Relaxed structures from a DFT study of Si at the (10-12)[1-210] symmetric tilt grain boundary in hcp Ru

They can include metastable forms and reference structures, such as a clean host or a free molecule. Learned potentials proposed many of the starting structures, and made any amorphous part.

A slab (127 Ru and 1 Si atoms), relaxed in r2SCAN with the first 24 atoms held:
128
Lattice="5.4082 6.3328 0 -5.4082 6.3328 0 0 0 37.48" pbc="T T F"
Ru -1.355 2.979 18.369
Ru 1.349 2.979 18.369
Ru -1.355 9.312 18.369
Ru 1.349 9.312 18.369
Ru -4.059 5.704 19.002
Ru -1.355 5.704 19.002
Ru 1.349 5.704 19.002
Ru 4.053 5.704 19.002
Ru -0.003 1.263 20.306
Ru -2.707 3.853 20.322
Ru -0.003 3.853 20.322
Ru 2.701 3.853 20.322
Ru -2.707 7.596 20.306
Ru -0.003 7.596 20.306
Ru 2.701 7.596 20.306
Ru -0.003 10.186 20.322
Ru -4.059 5.711 21.623
Ru -1.355 5.711 21.623
Ru 1.349 5.712 21.623
Ru 4.053 5.711 21.623
Ru -1.355 2.977 22.276
Ru 1.349 2.977 22.276
Ru -1.355 9.31 22.276
Ru 1.349 9.31 22.276
Ru -4.054 6.773 6.491
Ru -1.35 6.773 6.491
Ru 1.354 6.773 6.491
Ru 4.059 6.774 6.491
Ru 0.004 2.427 7.446
Ru -2.7 8.76 7.446
Ru 0.004 8.76 7.446
Ru 2.708 8.76 7.446
Ru -2.701 5.074 7.915
Ru 0.003 5.074 7.915
Ru 2.707 5.074 7.915
Ru 0.003 11.407 7.915
Ru -4.054 7.061 8.951
Ru -1.35 7.061 8.951
Ru 1.354 7.061 8.951
Ru 4.059 7.061 8.951
Ru -1.349 3.325 9.515
Ru 1.355 3.325 9.515
Ru -1.349 9.657 9.515
Ru 1.355 9.657 9.515
Ru -2.702 5.32 10.546
Ru 0.002 5.32 10.546
Ru 2.706 5.32 10.546
Ru 0.002 11.652 10.546
Ru 0.002 1.589 11.075
Ru -2.702 7.922 11.075
Ru 0.002 7.922 11.075
Ru 2.706 7.921 11.075
Ru -1.351 3.607 12.14
Ru 1.353 3.607 12.14
Ru -1.351 9.94 12.14
Ru 1.353 9.939 12.14
Ru -4.055 6.189 12.645
Ru -1.351 6.189 12.645
Ru 1.353 6.189 12.645
Ru 4.057 6.189 12.645
Ru 0 1.867 13.7
Ru -2.704 8.199 13.7
Ru 0 8.199 13.7
Ru 2.704 8.199 13.7
Ru -2.704 4.462 14.235
Ru 0 4.462 14.235
Ru 2.704 4.462 14.235
Ru 0 10.795 14.235
Ru -4.057 6.479 15.286
Ru -1.353 6.479 15.286
Ru 1.351 6.479 15.285
Ru 4.055 6.479 15.286
Ru -1.353 2.736 15.786
Ru 1.351 2.736 15.786
Ru -1.353 9.069 15.786
Ru 1.351 9.068 15.786
Ru -2.705 4.727 16.862
Ru -0.001 4.727 16.862
Ru 2.703 4.728 16.862
Ru -0.001 11.061 16.862
Ru -0.002 0.98 17.398
Ru -2.707 7.312 17.398
Ru -0.002 7.312 17.398
Ru 2.702 7.313 17.398
Ru -0.003 0.981 23.229
Ru -2.706 7.314 23.238
Ru -0.004 7.314 23.238
Ru 2.702 7.314 23.23
Ru -2.705 4.735 23.764
Ru -0.003 4.735 23.764
Ru 2.701 4.732 23.759
Ru -0.001 11.066 23.759
Ru -1.355 2.739 24.865
Ru 1.347 2.743 24.86
Ru -1.355 9.074 24.86
Ru 1.352 9.076 24.86
Ru -4.058 6.485 25.338
Ru -1.354 6.484 25.337
Ru 1.348 6.485 25.338
Ru 4.054 6.495 25.341
Ru -2.712 4.464 26.396
Ru 0.003 4.464 26.396
Ru 2.69 4.478 26.373
Ru 0.009 10.811 26.373
Ru -0.001 1.857 26.948
Ru 2.702 8.19 26.948
Ru -2.705 8.199 26.952
Ru -0.003 8.199 26.952
Ru -4.044 6.211 27.979
Ru -1.354 6.207 27.977
Ru 1.336 6.21 27.979
Ru 4.054 6.196 27.981
Ru -1.354 9.976 28.449
Ru -1.355 3.595 28.526
Ru 1.357 3.615 28.525
Ru 1.342 9.947 28.525
Ru 0.009 1.628 29.596
Ru -2.705 7.918 29.556
Ru -0.003 7.917 29.555
Ru 2.69 7.96 29.596
Ru -2.707 5.284 30.042
Ru 0.001 5.285 30.041
Ru 2.678 5.351 30.014
Ru 0.024 11.684 30.015
Si -1.352 9.664 30.881
Ru -1.353 3.32 30.984
Ru 1.379 3.319 31.006
Ru 1.323 9.652 31.006

A slab (128 Ru and 1 Si atoms), relaxed in r2SCAN with the first 24 atoms held:
129
Lattice="5.4082 6.3328 0 -5.4082 6.3328 0 0 0 37.48" pbc="T T F"
Ru -1.355 2.979 18.369
Ru 1.349 2.979 18.369
Ru -1.355 9.312 18.369
Ru 1.349 9.312 18.369
Ru -4.059 5.704 19.002
Ru -1.355 5.704 19.002
Ru 1.349 5.704 19.002
Ru 4.053 5.704 19.002
Ru -0.003 1.263 20.306
Ru -2.707 3.853 20.322
Ru -0.003 3.853 20.322
Ru 2.701 3.853 20.322
Ru -2.707 7.596 20.306
Ru -0.003 7.596 20.306
Ru 2.701 7.596 20.306
Ru -0.003 10.186 20.322
Ru -4.059 5.711 21.623
Ru -1.355 5.711 21.623
Ru 1.349 5.712 21.623
Ru 4.053 5.711 21.623
Ru -1.355 2.977 22.276
Ru 1.349 2.977 22.276
Ru -1.355 9.31 22.276
Ru 1.349 9.31 22.276
Si 1.35 4.181 6.226
Ru -4.06 6.73 6.463
Ru 1.351 6.726 6.454
Ru -1.364 6.797 6.489
Ru 4.066 6.796 6.489
Ru 0.002 2.437 7.378
Ru -2.709 8.769 7.377
Ru 0.015 8.772 7.43
Ru 2.686 8.773 7.43
Ru -2.71 5.093 7.919
Ru 0 11.425 7.918
Ru -0.062 5.083 7.97
Ru 2.76 5.085 7.971
Ru -4.059 7.084 8.927
Ru 1.349 7.088 8.937
Ru -1.363 7.091 8.971
Ru 4.062 7.091 8.972
Ru -1.348 3.332 9.503
Ru 1.349 3.342 9.51
Ru -1.362 9.665 9.503
Ru 1.35 9.662 9.508
Ru -2.712 5.335 10.547
Ru 0.001 11.667 10.547
Ru -0.008 5.333 10.56
Ru 2.706 5.333 10.56
Ru 0 1.595 11.066
Ru -2.71 7.928 11.066
Ru 0.004 7.929 11.073
Ru 2.694 7.93 11.074
Ru -1.357 3.615 12.136
Ru 1.348 3.62 12.133
Ru -1.354 9.947 12.136
Ru 1.348 9.949 12.137
Ru -4.059 6.198 12.647
Ru -1.358 6.201 12.649
Ru 4.055 6.201 12.649
Ru 1.349 6.204 12.655
Ru -0.003 1.877 13.698
Ru -2.707 8.21 13.698
Ru -0.004 8.209 13.701
Ru 2.702 8.208 13.701
Ru -2.707 4.47 14.234
Ru -0.003 4.469 14.233
Ru 2.7 4.469 14.233
Ru -0.004 10.803 14.234
Ru -4.06 6.486 15.287
Ru -1.356 6.486 15.287
Ru 1.348 6.482 15.287
Ru 4.053 6.486 15.287
Ru -1.355 2.742 15.786
Ru 1.348 2.74 15.786
Ru -1.356 9.074 15.786
Ru 1.349 9.074 15.787
Ru -2.707 4.73 16.862
Ru -0.003 4.731 16.861
Ru 2.702 4.731 16.861
Ru -0.002 11.063 16.862
Ru -0.003 0.981 17.398
Ru -2.708 7.314 17.398
Ru -0.003 7.314 17.399
Ru 2.701 7.315 17.398
Ru -0.003 0.98 23.232
Ru -2.707 7.313 23.232
Ru -0.003 7.313 23.232
Ru 2.701 7.313 23.232
Ru -2.706 4.73 23.767
Ru -0.002 4.73 23.767
Ru 2.702 4.73 23.767
Ru -0.002 11.063 23.767
Ru -1.354 2.742 24.86
Ru 1.35 2.742 24.86
Ru -1.355 9.075 24.86
Ru 1.35 9.075 24.86
Ru -4.058 6.49 25.331
Ru -1.354 6.49 25.331
Ru 1.35 6.49 25.331
Ru 4.054 6.49 25.331
Ru -2.707 4.472 26.397
Ru -0.002 4.472 26.397
Ru 2.702 4.472 26.396
Ru -0.002 10.805 26.397
Ru -0.002 1.861 26.943
Ru -2.706 8.194 26.943
Ru -0.002 8.194 26.943
Ru 2.702 8.194 26.943
Ru -4.057 6.204 27.969
Ru -1.353 6.204 27.969
Ru 1.351 6.204 27.969
Ru 4.055 6.204 27.969
Ru -1.355 3.608 28.526
Ru 1.349 3.608 28.526
Ru -1.355 9.941 28.526
Ru 1.349 9.941 28.526
Ru -0.002 1.622 29.577
Ru -2.706 7.955 29.577
Ru -0.002 7.955 29.577
Ru 2.702 7.955 29.577
Ru -2.705 5.313 30.032
Ru -0.001 5.313 30.032
Ru 2.703 5.313 30.032
Ru -0.001 11.646 30.032
Ru -1.354 3.325 30.986
Ru 1.35 3.325 30.986
Ru -1.354 9.658 30.986
Ru 1.35 9.658 30.986

A slab (127 Ru and 1 Si atoms), relaxed in r2SCAN with the first 24 atoms held:
128
Lattice="5.4082 6.3328 0 -5.4082 6.3328 0 0 0 37.48" pbc="T T F"
Ru -1.355 2.979 18.369
Ru 1.349 2.979 18.369
Ru -1.355 9.312 18.369
Ru 1.349 9.312 18.369
Ru -4.059 5.704 19.002
Ru -1.355 5.704 19.002
Ru 1.349 5.704 19.002
Ru 4.053 5.704 19.002
Ru -0.003 1.263 20.306
Ru -2.707 3.853 20.322
Ru -0.003 3.853 20.322
Ru 2.701 3.853 20.322
Ru -2.707 7.596 20.306
Ru -0.003 7.596 20.306
Ru 2.701 7.596 20.306
Ru -0.003 10.186 20.322
Ru -4.059 5.711 21.623
Ru -1.355 5.711 21.623
Ru 1.349 5.712 21.623
Ru 4.053 5.711 21.623
Ru -1.355 2.977 22.276
Ru 1.349 2.977 22.276
Ru -1.355 9.31 22.276
Ru 1.349 9.31 22.276
Ru -4.045 6.837 6.51
Ru -1.356 6.834 6.509
Ru 1.34 6.804 6.478
Ru 4.075 6.803 6.478
Ru -0.028 2.473 7.445
Ru 0.03 8.805 7.445
Si -2.701 8.706 7.516
Ru 2.706 8.759 7.452
Ru -2.702 5.072 7.936
Ru -0.027 5.096 7.896
Ru 2.706 5.072 7.904
Ru 0.032 11.429 7.895
Ru 1.343 7.064 8.94
Ru 4.067 7.063 8.94
Ru -4.059 7.039 9
Ru -1.347 7.038 8.999
Ru -1.36 3.334 9.525
Ru 1.372 3.324 9.506
Ru -1.369 9.657 9.508
Ru 1.363 9.666 9.524
Ru -0.001 5.331 10.542
Ru 2.705 5.314 10.522
Ru 0.003 11.665 10.542
Ru -2.703 5.329 10.553
Ru -0.003 1.59 11.078
Ru -2.703 7.929 11.083
Ru 0.003 7.922 11.078
Ru 2.705 7.924 11.074
Ru -1.35 3.608 12.147
Ru 1.349 3.611 12.134
Ru -1.349 9.944 12.134
Ru 1.349 9.94 12.147
Ru 1.353 6.191 12.641
Ru 4.055 6.192 12.641
Ru -4.059 6.191 12.654
Ru -1.349 6.192 12.653
Ru -0.002 1.872 13.702
Ru -2.705 8.197 13.698
Ru 0 8.205 13.701
Ru 2.703 8.199 13.696
Ru -2.705 4.465 14.238
Ru 0.002 4.465 14.239
Ru 2.703 4.458 14.224
Ru -0.003 10.798 14.238
Ru -4.057 6.481 15.286
Ru -1.354 6.48 15.286
Ru 1.352 6.48 15.286
Ru 4.053 6.481 15.286
Ru -1.354 2.737 15.787
Ru 1.35 2.737 15.786
Ru -1.354 9.07 15.787
Ru 1.351 9.069 15.788
Ru -2.706 4.726 16.863
Ru -0.001 4.729 16.864
Ru 2.703 4.728 16.861
Ru -0.002 11.062 16.864
Ru -0.003 0.979 17.397
Ru -2.706 7.312 17.398
Ru -0.002 7.312 17.397
Ru 2.702 7.311 17.396
Ru -0.003 0.98 23.232
Ru -2.707 7.313 23.231
Ru -0.003 7.313 23.232
Ru 2.702 7.313 23.231
Ru -2.706 4.73 23.766
Ru -0.001 4.73 23.766
Ru 2.703 4.73 23.766
Ru -0.001 11.063 23.766
Ru -1.353 2.742 24.86
Ru 1.351 2.742 24.86
Ru -1.353 9.075 24.86
Ru 1.351 9.075 24.86
Ru -4.057 6.49 25.33
Ru -1.353 6.49 25.33
Ru 1.351 6.49 25.33
Ru 4.055 6.49 25.33
Ru -2.705 4.472 26.396
Ru -0.001 4.472 26.396
Ru 2.703 4.472 26.396
Ru -0.001 10.805 26.396
Ru 0 1.861 26.942
Ru -2.704 8.193 26.942
Ru 0 8.193 26.942
Ru 2.704 8.193 26.942
Ru -4.056 6.204 27.968
Ru -1.351 6.204 27.968
Ru 1.353 6.204 27.968
Ru 4.057 6.204 27.968
Ru -1.353 3.608 28.525
Ru 1.351 3.608 28.525
Ru -1.353 9.941 28.525
Ru 1.351 9.94 28.525
Ru 0 1.622 29.576
Ru -2.704 7.954 29.575
Ru 0 7.954 29.576
Ru 2.704 7.954 29.576
Ru -2.703 5.312 30.031
Ru 0.001 5.313 30.031
Ru 2.705 5.312 30.03
Ru 0.001 11.645 30.031
Ru -1.352 3.325 30.985
Ru 1.352 3.325 30.985
Ru -1.352 9.658 30.985
Ru 1.352 9.658 30.985

A slab (128 Ru and 1 Si atoms), relaxed in r2SCAN with the first 24 atoms held:
129
Lattice="5.4082 6.3328 0 -5.4082 6.3328 0 0 0 37.48" pbc="T T F"
Ru -1.355 2.979 18.369
Ru 1.349 2.979 18.369
Ru -1.355 9.312 18.369
Ru 1.349 9.312 18.369
Ru -4.059 5.704 19.002
Ru -1.355 5.704 19.002
Ru 1.349 5.704 19.002
Ru 4.053 5.704 19.002
Ru -0.003 1.263 20.306
Ru -2.707 3.853 20.322
Ru -0.003 3.853 20.322
Ru 2.701 3.853 20.322
Ru -2.707 7.596 20.306
Ru -0.003 7.596 20.306
Ru 2.701 7.596 20.306
Ru -0.003 10.186 20.322
Ru -4.059 5.711 21.623
Ru -1.355 5.711 21.623
Ru 1.349 5.712 21.623
Ru 4.053 5.711 21.623
Ru -1.355 2.977 22.276
Ru 1.349 2.977 22.276
Ru -1.355 9.31 22.276
Ru 1.349 9.31 22.276
Ru -4.063 6.791 6.492
Ru -1.359 6.791 6.492
Ru 1.345 6.791 6.492
Ru 4.049 6.791 6.492
Ru -0.005 2.445 7.447
Ru -2.709 8.778 7.447
Ru -0.005 8.778 7.447
Ru 2.699 8.778 7.447
Ru -2.71 5.092 7.915
Ru -0.006 5.092 7.915
Ru 2.698 5.092 7.915
Ru -0.006 11.425 7.915
Ru -4.062 7.078 8.952
Ru -1.358 7.078 8.952
Ru 1.346 7.078 8.952
Ru 4.05 7.078 8.952
Ru -1.357 3.341 9.516
Ru 1.347 3.341 9.516
Ru -1.357 9.674 9.516
Ru 1.347 9.674 9.516
Ru -2.709 5.335 10.546
Ru -0.005 5.335 10.546
Ru 2.699 5.335 10.546
Ru -0.005 11.668 10.546
Ru -0.005 1.603 11.076
Ru -2.709 7.936 11.076
Ru -0.005 7.936 11.076
Ru 2.699 7.936 11.076
Ru -1.357 3.62 12.141
Ru 1.347 3.62 12.141
Ru -1.357 9.953 12.141
Ru 1.347 9.953 12.141
Ru -4.061 6.202 12.646
Ru -1.357 6.202 12.646
Ru 1.347 6.202 12.646
Ru 4.051 6.202 12.646
Ru -0.005 1.877 13.7
Ru -2.709 8.21 13.7
Ru -0.005 8.21 13.7
Ru 2.699 8.21 13.7
Ru -2.709 4.472 14.236
Ru -0.005 4.472 14.236
Ru 2.7 4.472 14.236
Ru -0.005 10.804 14.236
Ru -4.061 6.486 15.286
Ru -1.356 6.486 15.286
Ru 1.348 6.486 15.286
Ru 4.052 6.486 15.286
Ru -1.356 2.742 15.787
Ru 1.348 2.742 15.787
Ru -1.356 9.075 15.787
Ru 1.348 9.075 15.787
Ru -2.707 4.732 16.863
Ru -0.003 4.732 16.863
Ru 2.701 4.732 16.863
Ru -0.003 11.065 16.863
Ru -0.004 0.982 17.398
Ru -2.708 7.315 17.398
Ru -0.003 7.315 17.399
Ru 2.7 7.315 17.399
Ru -0.002 0.981 23.235
Ru -2.709 7.313 23.234
Ru -0.004 7.313 23.233
Ru 2.702 7.312 23.233
Ru -2.706 4.732 23.768
Ru -0.003 4.731 23.765
Ru 2.703 4.731 23.765
Ru -0.002 11.065 23.768
Ru -1.358 2.744 24.857
Ru 1.349 2.747 24.851
Ru -1.352 9.077 24.857
Ru 1.349 9.075 24.858
Ru -4.059 6.492 25.338
Ru -1.354 6.489 25.335
Ru 1.349 6.492 25.335
Ru 4.052 6.489 25.335
Ru -2.71 4.466 26.407
Ru 0.004 4.469 26.398
Ru 2.694 4.469 26.397
Ru 0 10.799 26.407
Ru -0.007 1.863 26.929
Ru -2.702 8.196 26.929
Ru 0.002 8.196 26.941
Ru 2.696 8.197 26.941
Ru -4.058 6.209 27.975
Ru -1.361 6.199 27.981
Ru 1.35 6.197 27.977
Ru 4.061 6.2 27.981
Ru -1.362 3.627 28.506
Ru 1.349 3.625 28.54
Ru -1.348 9.96 28.505
Ru 1.349 9.951 28.55
Ru -0.063 1.617 29.519
Ru -2.647 7.951 29.518
Ru 0 7.96 29.572
Ru 2.699 7.96 29.572
Ru 0.015 5.311 30.049
Ru 2.686 5.312 30.049
Ru -2.708 5.307 30.101
Ru 0.002 11.64 30.1
Ru -1.363 3.335 30.988
Ru 1.352 3.265 31.024
Ru 1.35 9.602 31.014
Ru -1.342 9.667 30.988
Si -4.058 7.048 31.257
